Relaxed point defects in NbZr3C4 (C2/m)

Each is one defect in a periodic cell, named by the atoms that it adds and removes. Nearby atoms may have rearranged, and its site needn't be the most stable one. Unless it was free, the lattice is the bulk crystal's, which may come from another functional.

One C vacancy (C35Nb9Zr27), relaxed in PBEsol:
71
Lattice="0 -9.7727 0 -6.397 4.8863 5.5558 -9.8312 0 -5.5558" pbc="T T T"
Nb -9.817 -6.507 -5.543
Nb -9.817 -3.266 -5.543
C -8.864 -6.518 -3.519
C -8.864 -3.254 -3.519
C -8.862 0 -3.515
Zr -10.318 -8.141 -2.773
Zr -4.913 -6.525 -2.777
Zr -10.328 -4.886 -2.776
Zr -4.913 -3.247 -2.777
Zr -10.318 -1.632 -2.773
C -11.805 0 -2.086
C -6.363 -8.148 -2.024
C -11.785 -6.512 -2.038
C -6.378 -4.886 -2.043
C -11.785 -3.26 -2.038
C -6.363 -1.625 -2.024
Zr -7.896 -6.506 -1.396
Zr -13.289 -4.886 -1.381
Zr -2.474 -4.886 -1.386
Zr -7.896 -3.267 -1.396
Zr -13.295 -1.634 -1.376
Zr -7.863 0 -1.38
Zr -13.295 1.634 -1.376
C -3.983 -6.523 -0.668
C -9.395 -4.886 -0.666
C -14.795 -3.255 -0.669
C -3.983 -3.25 -0.668
C -9.399 -1.63 -0.668
C -14.804 0 -0.673
C -9.399 1.63 -0.668
C -14.795 3.255 -0.669
Nb -5.495 -8.025 0.035
Nb -5.395 -4.886 -0.006
Nb -10.817 -3.249 -0.013
Nb -5.495 -1.748 0.035
Nb -10.821 0 0.003
Nb -0.012 0 -0.003
Nb -10.817 3.249 -0.013
C -1.43 -8.148 0.663
C -6.82 -6.54 0.659
C -12.234 -4.886 0.703
C -1.42 -4.886 0.668
C -6.82 -3.233 0.659
C -12.245 -1.622 0.664
C -1.43 -1.625 0.663
C -6.811 0 0.655
C -12.245 1.622 0.664
Zr -2.935 -6.524 1.38
Zr -8.353 -4.886 1.393
Zr -13.765 -3.255 1.379
Zr -2.935 -3.249 1.38
Zr -8.366 -1.621 1.375
Zr -13.753 0 1.383
Zr -2.897 0 1.445
Zr -8.366 1.621 1.375
Zr -13.765 3.255 1.379
C -4.436 -4.886 2.045
C -4.442 -1.623 2.018
C -9.854 0 2.036
C -4.442 1.623 2.018
C -9.849 -3.261 2.054
C -9.849 3.261 2.054
Zr -11.324 -4.886 2.71
Zr -5.889 -6.507 2.789
Zr -5.889 -3.266 2.789
Zr -5.895 0 2.752
C -7.376 -4.886 3.518
C -7.384 -1.647 3.52
C -7.384 1.647 3.52
Zr -8.802 -3.197 4.144
Zr -8.802 3.197 4.144
